Relaxed crystal structures

K2GeCl6 (I4/m), relaxed in HSEsol:
{"group": "I4/m", "cell": {"a": 6.846, "c": 9.815}, "sites": [["K", "4d", 0, 0.5, 0.25], ["Ge", "2a", 0, 0, 0], ["Cl", "4e", 0, 0, 0.2328], ["Cl", "8h", 0.2137, 0.2556, 0]]}

Cs2GeCl6 (Fm-3m), relaxed in HSEsol:
{"group": "Fm-3m", "cell": {"a": 10.242}, "sites": [["Cs", "8c", 0.25, 0.25, 0.25], ["Ge", "4a", 0, 0, 0], ["Cl", "24e", 0.2235, 0, 0]]}

GeCl4 (P21/c), relaxed in HSEsol:
{"group": "P2_1/c", "cell": {"a": 10.379, "b": 6.751, "c": 10.494, "beta": 106.08}, "sites": [["Ge", "4e", 0.2491, 0.4231, 0.148], ["Cl", "4e", 0.4206, 0.4262, 0.3116], ["Cl", "4e", 0.1929, 0.1286, 0.0945], ["Cl", "4e", 0.291, 0.5697, 0.9871], ["Cl", "4e", 0.0912, 0.5692, 0.199]]}

HfGeCl8 (P-1), relaxed in HSEsol:
{"group": "P-1", "cell": {"a": 6.25, "b": 8.309, "c": 13.389, "alpha": 95.75, "beta": 96.79, "gamma": 89.68}, "sites": [["Hf", "2i", 0.247, 0.1407, -0.0081], ["Ge", "2i", 0.6605, 0.2361, 0.4203], ["Cl", "2i", 0.947, 0.1247, 0.0954], ["Cl", "2i", 0.4505, 0.9373, 0.1061], ["Cl", "2i", 0.9236, 0.7189, 0.1339], ["Cl", "2i", 0.4103, 0.3518, 0.0965], ["Cl", "2i", 0.709, 0.269, 0.5793], ["Cl", "2i", 0.3282, 0.2239, 0.3716], ["Cl", "2i", 0.8055, 1.0188, 0.3691], ["Cl", "2i", 0.798, 0.4312, 0.3614]]}

LuGeCl7 (P-3), relaxed in HSEsol:
{"group": "P-3", "cell": {"a": 6.711, "c": 16.198}, "sites": [["Lu", "2d", "1/3", "2/3", -0.0002], ["Ge", "2d", "1/3", "2/3", 0.3595], ["Cl", "2d", "1/3", "2/3", 0.4892], ["Cl", "6g", 0.3691, -0.0003, 0.0901], ["Cl", "6g", 0.313, 0.3616, 0.3159]]}

LaGeCl7 (P-3), relaxed in HSEsol:
{"group": "P-3", "cell": {"a": 7.467, "c": 15.669}, "sites": [["La", "2d", "1/3", "2/3", -0.0008], ["Ge", "2d", "1/3", "2/3", 0.3771], ["Cl", "2d", "1/3", "2/3", 0.5114], ["Cl", "6g", 0.3885, -0.0012, 0.0985], ["Cl", "6g", 0.2504, 0.3695, 0.3322]]}

LaLuGe2Cl14 (P3), relaxed in HSEsol:
{"group": "P3", "cell": {"a": 7.084, "c": 15.85}, "sites": [["La", "1b", "1/3", "2/3", 0], ["Lu", "1c", "2/3", "1/3", 0.0009], ["Ge", "1b", "1/3", "2/3", 0.3671], ["Ge", "1c", "2/3", "1/3", 0.6304], ["Cl", "1b", "1/3", "2/3", 0.4997], ["Cl", "1c", "2/3", "1/3", 0.4977], ["Cl", "3d", 0.3851, 0.0208, 0.094], ["Cl", "3d", 0.6371, 0.0221, 0.9071], ["Cl", "3d", 0.273, 0.3616, 0.3224], ["Cl", "3d", 0.7277, 0.6389, 0.6747]]}

CsGeCl3 (P21/m), relaxed in HSEsol:
{"group": "P2_1/m", "cell": {"a": 5.99, "b": 7.067, "c": 8.714, "beta": 114.9}, "sites": [["Cs", "2e", 0.3857, 0.25, 0.708], ["Ge", "2e", 0.0482, 0.25, 0.1201], ["Cl", "2e", 0.4382, 0.25, 0.1278], ["Cl", "4f", 0.1289, 0.0101, 0.3148]]}

LuGeCl7 (R-3), relaxed in HSEsol:
{"group": "R-3", "cell": {"a": 6.713, "c": 47.488}, "sites": [["Lu", "6c", 0, 0, 0.3333], ["Ge", "6c", 0, 0, 0.1177], ["Cl", "6c", 0, 0, 0.162], ["Cl", "18f", 0.3696, 0, 0.0307], ["Cl", "18f", -0.0004, 0.7043, 0.1029]]}

LuGeCl7 (R-3), relaxed in HSEsol:
{"group": "R-3", "cell": {"a": 6.706, "c": 54.827}, "sites": [["Lu", "6c", 0, 0, 0.3333], ["Ge", "6c", 0, 0, 0.1225], ["Cl", "6c", 0, 0, 0.0841], ["Cl", "18f", 0.369, 0, 0.0266], ["Cl", "18f", 0.0248, 0.7173, 0.1353]]}
